Relaxed structures: Fd-3m ZrW2(110) on Fm-3m Cu(110)

2 cells of ZrW2(110) on 9 of Cu(110), with [001] along [1-1-4]; the film is strained by −0.5% and −0.5% in the plane and +0.4% along its normal. The learned potential PET-MAD placed the film on the substrate, for up to three pairs of terminations. DFT then relaxed up to 6 Å on each side of the interface, with the rest of the substrate held and the rest of the film rigid, and the same atoms of each slab alone.

The interface (90 Cu, 40 W and 20 Zr atoms), relaxed in r2SCAN+rVV10:
150
Lattice="2.5239 7.1388 0 -10.0957 3.5694 0 0 0 38.4" pbc="T T F"
Cu -3.782 1.783 7.002
Cu -1.258 1.783 7.002
Cu -8.83 5.352 7.002
Cu -6.306 5.352 7.002
Cu -3.782 5.352 7.002
Cu -1.258 5.352 7.002
Cu 1.266 5.352 7.002
Cu -6.306 8.921 7.002
Cu -3.782 8.921 7.002
Cu -10.092 3.568 8.137
Cu -7.568 3.568 8.137
Cu -5.044 3.568 8.137
Cu -2.52 3.568 8.137
Cu 0.004 3.568 8.137
Cu -7.568 7.137 8.137
Cu -5.044 7.137 8.137
Cu -2.52 7.137 8.137
Cu 0.004 7.137 8.137
Cu -3.781 1.785 9.434
Cu -1.257 1.785 9.434
Cu -8.829 5.354 9.434
Cu -6.305 5.354 9.434
Cu -3.781 5.354 9.434
Cu -1.257 5.354 9.434
Cu 1.267 5.354 9.434
Cu -6.305 8.924 9.434
Cu -3.781 8.924 9.434
Cu -10.094 3.569 10.669
Cu -7.57 3.569 10.669
Cu -5.046 3.569 10.669
Cu -2.523 3.569 10.669
Cu 0.001 3.569 10.669
Cu -7.57 7.139 10.669
Cu -5.046 7.139 10.669
Cu -2.523 7.139 10.669
Cu 0.001 7.139 10.669
Cu -3.786 1.785 11.908
Cu -1.262 1.785 11.908
Cu -8.834 5.354 11.908
Cu -6.31 5.354 11.908
Cu -3.786 5.354 11.908
Cu -1.262 5.354 11.908
Cu 1.262 5.354 11.908
Cu -6.31 8.924 11.908
Cu -3.786 8.923 11.908
Cu 0.007 3.558 13.143
Cu -0.014 7.157 13.141
Cu 0.003 0.027 13.171
Cu -2.528 3.542 13.192
Cu -7.58 3.576 13.186
Cu -5.054 3.565 13.179
Cu -7.557 7.147 13.191
Cu -5.042 7.136 13.185
Cu -2.537 7.127 13.172
Cu -3.813 1.793 14.437
Cu -6.302 5.345 14.435
Cu -1.3 5.31 14.402
Cu -8.807 5.38 14.443
Cu 1.28 5.388 14.367
Cu -3.812 8.947 14.43
Cu -1.262 1.793 14.483
Cu -3.799 5.28 14.454
Cu -6.311 8.958 14.458
Cu 0.056 3.627 15.589
Cu -2.625 7.089 15.642
Cu -0.07 7.102 15.57
Cu 0.034 0.103 15.686
Cu -5.082 7.131 15.675
Cu -7.562 7.181 15.738
Cu -2.501 3.44 15.84
Cu -5.069 3.489 15.778
Cu -7.558 3.663 15.767
Cu 1.338 5.529 16.803
Cu -3.927 1.53 16.945
Cu -6.251 5.421 16.922
Cu -1.294 5.463 16.883
Cu -3.927 8.855 16.902
Cu -3.803 5.191 16.953
Cu -8.88 5.458 17.032
Cu -6.297 9.115 16.962
Cu -1.515 1.277 17.227
Cu -0.721 3.373 17.761
Cu -5.067 7.062 18.25
Cu -2.684 6.844 18.289
Cu -7.461 7.535 18.309
Cu -2.9 3.13 18.426
Cu -10.048 3.674 18.597
Cu -7.318 4.503 18.745
Cu -5.314 2.278 18.819
Cu 0.246 5.291 18.778
W -0.547 7.625 19.359
W 0.821 2.805 19.535
W -4.47 4.86 19.466
W -5.588 9.194 19.506
W -1.195 1.644 20.724
Zr -1.549 4.788 20.724
W -3.72 2.57 20.827
Zr -6.539 6.518 20.839
Zr -3.423 7.479 20.842
W -6.243 3.441 20.893
W -8.772 4.256 20.884
Zr 1.702 5.635 20.87
W 0.687 2.973 22.137
W -4.332 4.796 22.139
W -0.547 7.446 22.086
W -5.608 9.191 22.167
Zr -0.257 0.302 23.51
Zr -5.277 2.087 23.515
Zr -2.137 2.978 23.481
Zr -7.186 4.763 23.532
W 0.066 5.215 23.477
W -2.441 6.111 23.489
W -4.971 6.989 23.528
W -7.505 7.872 23.521
W 0.703 2.978 24.857
W -4.345 4.762 24.857
W -0.559 7.439 24.857
W -5.607 9.224 24.857
W -1.189 1.639 26.206
W -3.712 2.531 26.206
W -6.237 3.424 26.206
W -8.76 4.316 26.206
Zr -1.505 4.762 26.206
Zr 1.65 5.655 26.206
Zr -6.553 6.547 26.206
Zr -3.398 7.44 26.206
W 0.705 2.979 27.541
W -4.343 4.764 27.541
W -0.558 7.437 27.541
W -5.606 9.221 27.541
Zr -0.233 0.32 28.91
Zr -5.281 2.105 28.91
Zr -2.143 2.952 28.911
Zr -7.191 4.737 28.911
W 0.076 5.207 28.928
W -2.45 6.099 28.927
W -4.972 6.992 28.928
W -7.498 7.883 28.927
W 0.708 2.978 30.315
W -4.34 4.763 30.315
W -0.554 7.434 30.311
W -5.602 9.219 30.311
Zr -1.521 4.717 31.42
Zr 1.668 5.7 31.421
Zr -6.569 6.502 31.42
Zr -3.38 7.485 31.421
W -1.183 1.637 31.474
W -3.703 2.529 31.474
W -6.231 3.422 31.474
W -8.751 4.314 31.474

The strained slab of Fd-3m ZrW2(110) alone (40 W and 20 Zr atoms), relaxed in r2SCAN+rVV10:
60
Lattice="2.5239 7.1388 0 -10.0957 3.5694 0 0 0 25.6" pbc="T T F"
W 0.728 3.063 6.887
W -4.315 4.846 6.888
W -0.592 7.346 6.888
W -5.643 9.133 6.889
W -1.194 1.635 7.972
W -3.718 2.53 7.973
W -6.242 3.42 7.973
W -8.765 4.315 7.972
Zr -1.507 4.761 8.079
Zr 1.646 5.648 8.079
Zr -6.555 6.544 8.08
Zr -3.402 7.434 8.08
W 0.701 2.98 9.364
W -4.346 4.765 9.365
W -0.564 7.43 9.364
W -5.613 9.215 9.365
Zr -0.245 0.305 10.706
Zr -5.292 2.09 10.706
Zr -2.143 2.968 10.706
Zr -7.191 4.752 10.707
W 0.068 5.206 10.755
W -2.455 6.098 10.755
W -4.98 6.99 10.755
W -7.504 7.882 10.755
W 0.699 2.975 12.078
W -4.349 4.76 12.078
W -0.563 7.437 12.078
W -5.611 9.221 12.078
W -1.194 1.636 13.427
W -3.717 2.529 13.427
W -6.242 3.421 13.427
W -8.764 4.314 13.427
Zr -1.509 4.759 13.427
Zr 1.646 5.652 13.427
Zr -6.557 6.544 13.427
Zr -3.402 7.437 13.427
W 0.701 2.976 14.762
W -4.347 4.761 14.762
W -0.563 7.434 14.762
W -5.61 9.219 14.762
Zr -0.237 0.318 16.131
Zr -5.285 2.102 16.131
Zr -2.147 2.949 16.132
Zr -7.195 4.734 16.132
W 0.072 5.204 16.149
W -2.454 6.096 16.148
W -4.976 6.989 16.149
W -7.502 7.881 16.148
W 0.704 2.975 17.536
W -4.344 4.76 17.536
W -0.558 7.432 17.532
W -5.606 9.216 17.532
Zr -1.525 4.715 18.641
Zr 1.664 5.698 18.642
Zr -6.573 6.499 18.641
Zr -3.384 7.482 18.642
W -1.187 1.634 18.695
W -3.707 2.526 18.695
W -6.235 3.419 18.695
W -8.755 4.311 18.695

The interface (90 Cu, 40 W and 20 Zr atoms), relaxed in r2SCAN+rVV10:
150
Lattice="2.5239 7.1388 0 -10.0957 3.5694 0 0 0 38.4" pbc="T T F"
Cu -3.782 1.783 6.783
Cu -1.258 1.783 6.783
Cu -8.83 5.352 6.783
Cu -6.306 5.352 6.783
Cu -3.782 5.352 6.783
Cu -1.258 5.352 6.783
Cu 1.266 5.352 6.783
Cu -6.306 8.921 6.783
Cu -3.782 8.921 6.783
Cu -10.092 3.568 7.918
Cu -7.568 3.568 7.918
Cu -5.044 3.568 7.918
Cu -2.52 3.568 7.918
Cu 0.004 3.568 7.918
Cu -7.568 7.137 7.918
Cu -5.044 7.137 7.918
Cu -2.52 7.137 7.918
Cu 0.004 7.137 7.918
Cu -3.781 1.785 9.216
Cu -1.257 1.785 9.216
Cu -8.829 5.354 9.216
Cu -6.305 5.354 9.216
Cu -3.781 5.354 9.216
Cu -1.257 5.354 9.216
Cu 1.267 5.354 9.216
Cu -6.305 8.924 9.216
Cu -3.781 8.924 9.216
Cu -10.094 3.569 10.45
Cu -7.57 3.569 10.45
Cu -5.046 3.569 10.45
Cu -2.523 3.569 10.45
Cu 0.001 3.569 10.45
Cu -7.57 7.139 10.45
Cu -5.046 7.139 10.45
Cu -2.523 7.139 10.45
Cu 0.001 7.139 10.45
Cu -3.786 1.785 11.689
Cu -1.262 1.785 11.689
Cu -8.834 5.354 11.689
Cu -6.31 5.354 11.689
Cu -3.786 5.354 11.689
Cu -1.262 5.354 11.689
Cu 1.262 5.354 11.689
Cu -6.31 8.924 11.689
Cu -3.786 8.923 11.689
Cu -0.014 0.006 12.946
Cu -5.041 3.561 12.909
Cu -5.056 7.144 12.913
Cu -2.503 7.141 12.934
Cu -7.585 3.571 12.958
Cu -2.504 3.568 12.975
Cu -0.008 3.571 12.984
Cu -7.591 7.14 12.974
Cu -0.003 7.127 13.009
Cu -3.766 5.362 14.128
Cu -3.75 1.792 14.244
Cu -6.329 5.35 14.189
Cu -6.342 8.919 14.216
Cu -3.785 8.925 14.169
Cu -1.276 1.777 14.259
Cu -8.845 5.344 14.26
Cu -1.24 5.368 14.332
Cu 1.24 5.351 14.261
Cu -5.039 3.582 15.345
Cu 2.488 7.111 15.431
Cu -5.076 7.157 15.361
Cu -2.485 7.176 15.405
Cu -7.602 3.521 15.485
Cu -2.47 3.613 15.546
Cu 0 3.552 15.515
Cu -7.605 7.11 15.527
Cu -0.017 7.145 15.7
Cu -3.77 5.423 16.5
Cu -3.806 8.946 16.64
Cu -6.391 5.323 16.675
Cu -1.183 1.846 16.786
Cu -3.725 1.929 16.776
Cu 1.163 5.26 16.779
Cu -6.352 8.875 16.772
Cu -8.795 5.119 16.887
Cu -1.25 5.288 17.314
Cu -5.118 3.672 17.718
Cu 2.383 6.916 17.823
Cu -5.124 7.077 17.787
Cu -2.534 7.333 17.801
Cu 0.219 3.414 18.001
Cu -7.603 6.959 18.102
Cu -7.432 3.091 18.413
Cu 0.14 7.883 18.484
Cu -3.479 5.083 18.745
W 0.936 5.631 19.661
W -6.536 8.547 19.719
Zr -6.187 5.305 19.839
Zr -4.415 2.431 19.896
Zr -1.423 3.454 19.888
Zr -9.425 4.542 19.868
W -1.54 6.479 19.91
W -4.04 7.515 19.958
W -8.466 7.097 21.006
W -7.231 2.647 21.107
W 0.355 7.895 21.131
W -3.459 5.256 21.245
Zr -7.546 9.739 22.432
W -0.291 2.162 22.462
W -2.835 2.999 22.524
W -5.357 3.919 22.517
W -7.854 4.88 22.462
Zr -0.601 5.251 22.485
Zr -5.659 7.095 22.489
Zr -2.498 7.926 22.538
W -8.494 7.075 23.82
W -2.172 0.791 23.854
W -7.25 2.61 23.855
W -3.452 5.258 23.897
Zr -4.396 2.595 25.205
Zr -1.241 3.488 25.205
Zr -9.444 4.38 25.205
Zr -6.289 5.273 25.205
W 0.968 5.719 25.205
W -1.556 6.611 25.205
W -4.08 7.503 25.205
W -6.604 8.395 25.205
W -2.188 0.811 26.555
W -7.236 2.595 26.555
W -3.45 5.272 26.555
W -8.498 7.057 26.555
W -0.292 2.147 27.895
W -2.815 3.04 27.896
W -5.34 3.932 27.895
W -7.863 4.825 27.896
Zr -0.61 5.269 27.935
Zr -5.658 7.054 27.935
Zr -2.502 7.949 27.935
Zr -7.55 9.733 27.935
W -2.181 0.817 29.256
W -7.229 2.602 29.256
W -3.448 5.262 29.256
W -8.496 7.047 29.256
Zr -4.394 2.583 30.545
Zr -1.233 3.492 30.544
Zr -9.442 4.368 30.545
Zr -6.281 5.276 30.544
W 0.971 5.712 30.672
W -1.551 6.606 30.672
W -4.077 7.496 30.672
W -6.599 8.39 30.672
W -2.142 0.919 31.724
W -7.19 2.704 31.724
W -3.481 5.157 31.728
W -8.529 6.942 31.728

The strained slab of Fd-3m ZrW2(110) alone (40 W and 20 Zr atoms), relaxed in r2SCAN+rVV10:
60
Lattice="2.5239 7.1388 0 -10.0957 3.5694 0 0 0 25.6" pbc="T T F"
Zr -4.421 2.535 6.898
Zr -1.226 3.542 6.899
Zr -9.469 4.32 6.898
Zr -6.274 5.327 6.899
W 0.962 5.715 6.882
W -1.561 6.608 6.882
W -4.086 7.5 6.882
W -6.609 8.393 6.882
W -2.199 0.792 8.108
W -7.246 2.576 8.108
W -3.449 5.285 8.107
W -8.497 7.07 8.107
W -0.3 2.146 9.461
W -2.824 3.038 9.461
W -5.348 3.931 9.461
W -7.872 4.823 9.461
Zr -0.608 5.29 9.461
Zr -5.656 7.074 9.461
Zr -2.516 7.926 9.46
Zr -7.563 9.711 9.46
W -2.192 0.81 10.835
W -7.24 2.595 10.835
W -3.456 5.266 10.835
W -8.504 7.051 10.835
Zr -4.402 2.592 12.172
Zr -1.247 3.485 12.172
Zr -9.449 4.377 12.172
Zr -6.295 5.27 12.172
W 0.963 5.715 12.172
W -1.562 6.608 12.172
W -4.085 7.5 12.172
W -6.61 8.392 12.172
W -2.194 0.808 13.522
W -7.242 2.592 13.522
W -3.456 5.269 13.522
W -8.504 7.054 13.522
W -0.297 2.144 14.863
W -2.821 3.037 14.863
W -5.345 3.929 14.863
W -7.869 4.822 14.863
Zr -0.616 5.266 14.903
Zr -5.663 7.051 14.903
Zr -2.508 7.946 14.903
Zr -7.556 9.73 14.903
W -2.187 0.814 16.223
W -7.235 2.599 16.223
W -3.454 5.259 16.223
W -8.502 7.044 16.223
Zr -4.4 2.58 17.512
Zr -1.238 3.489 17.511
Zr -9.448 4.365 17.512
Zr -6.286 5.273 17.511
W 0.965 5.709 17.639
W -1.556 6.603 17.639
W -4.082 7.493 17.639
W -6.604 8.387 17.639
W -2.148 0.916 18.692
W -7.196 2.701 18.692
W -3.487 5.154 18.695
W -8.535 6.938 18.695

The interface (90 Cu, 40 W and 20 Zr atoms), relaxed in r2SCAN+rVV10:
150
Lattice="2.5239 7.1388 0 -10.0957 3.5694 0 0 0 38.4" pbc="T T F"
Cu -3.782 1.783 6.587
Cu -1.258 1.783 6.587
Cu -8.83 5.352 6.587
Cu -6.306 5.352 6.587
Cu -3.782 5.352 6.587
Cu -1.258 5.352 6.587
Cu 1.266 5.352 6.587
Cu -6.306 8.921 6.587
Cu -3.782 8.921 6.587
Cu -10.092 3.568 7.722
Cu -7.568 3.568 7.722
Cu -5.044 3.568 7.722
Cu -2.52 3.568 7.722
Cu 0.004 3.568 7.722
Cu -7.568 7.137 7.722
Cu -5.044 7.137 7.722
Cu -2.52 7.137 7.722
Cu 0.004 7.137 7.722
Cu -3.781 1.785 9.019
Cu -1.257 1.785 9.019
Cu -8.829 5.354 9.019
Cu -6.305 5.354 9.019
Cu -3.781 5.354 9.019
Cu -1.257 5.354 9.019
Cu 1.267 5.354 9.019
Cu -6.305 8.924 9.019
Cu -3.781 8.924 9.019
Cu -10.094 3.569 10.254
Cu -7.57 3.569 10.254
Cu -5.046 3.569 10.254
Cu -2.523 3.569 10.254
Cu 0.001 3.569 10.254
Cu -7.57 7.139 10.254
Cu -5.046 7.139 10.254
Cu -2.523 7.139 10.254
Cu 0.001 7.139 10.254
Cu -3.786 1.785 11.492
Cu -1.262 1.785 11.492
Cu -8.834 5.354 11.492
Cu -6.31 5.354 11.492
Cu -3.786 5.354 11.492
Cu -1.262 5.354 11.492
Cu 1.262 5.354 11.492
Cu -6.31 8.924 11.492
Cu -3.786 8.923 11.492
Cu -2.532 3.568 12.735
Cu -0.008 3.576 12.738
Cu -7.58 7.144 12.747
Cu -0.003 0.003 12.781
Cu -7.563 3.566 12.753
Cu -5.049 3.551 12.765
Cu -5.05 7.143 12.758
Cu -2.532 7.125 12.775
Cu -0.003 7.119 12.772
Cu -3.789 1.737 13.998
Cu -1.285 1.77 14.014
Cu -8.842 5.345 14.001
Cu -1.268 5.346 14.044
Cu -6.31 5.351 14.006
Cu -3.82 5.352 14.016
Cu -6.3 8.945 13.976
Cu 1.276 5.374 14.056
Cu -3.782 8.895 14.072
Cu -2.6 3.615 15.204
Cu 0.014 3.58 15.203
Cu -7.543 7.182 15.225
Cu -5.102 3.507 15.29
Cu -7.579 3.587 15.265
Cu -2.541 7.033 15.333
Cu 0.004 7.034 15.342
Cu -5.01 7.142 15.284
Cu -0.03 0.038 15.4
Cu -3.83 1.669 16.425
Cu -6.245 8.926 16.409
Cu -1.407 1.959 16.451
Cu -6.365 5.429 16.471
Cu -8.849 5.538 16.466
Cu -4.015 5.21 16.551
Cu -1.146 5.015 16.699
Cu 1.352 5.214 16.7
Cu -3.701 8.99 16.774
Cu -2.817 3.475 17.703
Cu -7.577 3.76 17.712
Cu -2.595 6.526 17.736
Cu 0.083 6.9 17.809
Cu -5.02 7.313 17.836
Cu -0.111 0.823 17.91
Cu -7.569 7.023 17.893
Cu -0.482 3.299 18.608
Cu -5.66 5.044 18.806
W -6.859 9.478 18.78
W -1.724 8.473 18.893
W 1.254 4.796 19.948
W -1.211 5.788 19.931
Zr -8.484 5.22 20.031
Zr -1.564 0.878 20.146
Zr -6.59 2.545 20.084
W -3.753 6.653 20.054
W -6.282 7.39 20.131
Zr -3.424 3.616 20.217
W -0.566 3.551 21.33
W -5.635 5.278 21.425
W -1.842 7.977 21.402
W -6.92 9.734 21.394
W 0.046 1.284 22.724
W -7.538 3.931 22.74
Zr 0.355 6.165 22.713
Zr -7.861 7.062 22.733
W -2.472 2.183 22.77
W -5.004 3.05 22.785
Zr -2.782 5.298 22.755
Zr -4.699 7.955 22.759
W -0.579 3.509 24.099
W -5.641 5.282 24.13
W -1.841 7.955 24.114
W -6.91 9.744 24.097
Zr -1.533 0.822 25.46
Zr -6.581 2.607 25.46
Zr -3.426 3.5 25.459
W 1.306 4.838 25.46
Zr -8.474 5.284 25.459
W -1.217 5.73 25.459
W -3.742 6.622 25.46
W -6.265 7.515 25.459
W -0.584 3.506 26.799
W -5.632 5.29 26.799
W -1.847 7.964 26.792
W -6.895 9.748 26.792
W 0.044 1.292 28.158
W -2.458 2.177 28.156
W -5.004 3.077 28.158
W -7.506 3.961 28.156
Zr -2.797 5.272 28.185
Zr 0.352 6.146 28.166
Zr -7.845 7.057 28.185
Zr -4.696 7.931 28.166
W -1.845 7.961 29.446
W -6.893 9.746 29.446
W -0.58 3.499 29.599
W -5.628 5.284 29.599
Zr -1.555 0.742 30.727
Zr -6.602 2.527 30.727
Zr -3.451 3.43 30.739
Zr -8.498 5.214 30.739
W 1.284 4.814 30.838
W -1.202 5.695 30.834
W -3.764 6.599 30.838
W -6.25 7.48 30.834
W -1.853 7.947 31.909
W -6.9 9.732 31.909

The strained slab of Fd-3m ZrW2(110) alone (40 W and 20 Zr atoms), relaxed in r2SCAN+rVV10:
60
Lattice="2.5239 7.1388 0 -10.0957 3.5694 0 0 0 25.92" pbc="T T F"
W -1.866 7.902 6.453
W -6.914 9.687 6.452
Zr -1.575 0.696 7.646
Zr -6.623 2.48 7.646
Zr -3.455 3.411 7.594
W 1.274 4.776 7.573
Zr -8.502 5.195 7.595
W -1.226 5.66 7.571
W -3.774 6.561 7.573
W -6.274 7.445 7.571
W -0.589 3.485 8.843
W -5.637 5.27 8.843
W -1.865 7.906 8.956
W -6.913 9.691 8.956
Zr -2.809 5.236 10.235
Zr -7.857 7.021 10.235
W 0.031 1.235 10.255
W -2.485 2.125 10.254
W -5.017 3.02 10.255
W -7.533 3.909 10.254
Zr 0.341 6.116 10.256
Zr -4.707 7.9 10.256
W -0.597 3.463 11.606
W -5.645 5.248 11.606
W -1.861 7.917 11.624
W -6.909 9.702 11.624
Zr -1.544 0.783 12.961
Zr -6.592 2.568 12.961
Zr -3.437 3.461 12.961
W 1.295 4.799 12.961
Zr -8.485 5.246 12.961
W -1.228 5.692 12.961
W -3.753 6.584 12.961
W -6.275 7.476 12.961
W -0.595 3.467 14.301
W -5.643 5.252 14.301
W -1.857 7.925 14.293
W -6.905 9.71 14.293
W 0.034 1.254 15.659
W -2.469 2.138 15.657
W -5.014 3.039 15.659
W -7.517 3.923 15.657
Zr -2.807 5.234 15.687
Zr 0.342 6.108 15.668
Zr -7.855 7.018 15.687
Zr -4.706 7.893 15.668
W -1.856 7.923 16.947
W -6.904 9.707 16.947
W -0.591 3.461 17.101
W -5.639 5.245 17.101
Zr -1.565 0.704 18.228
Zr -6.613 2.489 18.228
Zr -3.461 3.391 18.24
Zr -8.509 5.176 18.24
W 1.274 4.776 18.339
W -1.213 5.657 18.335
W -3.774 6.56 18.339
W -6.261 7.441 18.335
W -1.863 7.909 19.41
W -6.911 9.693 19.41
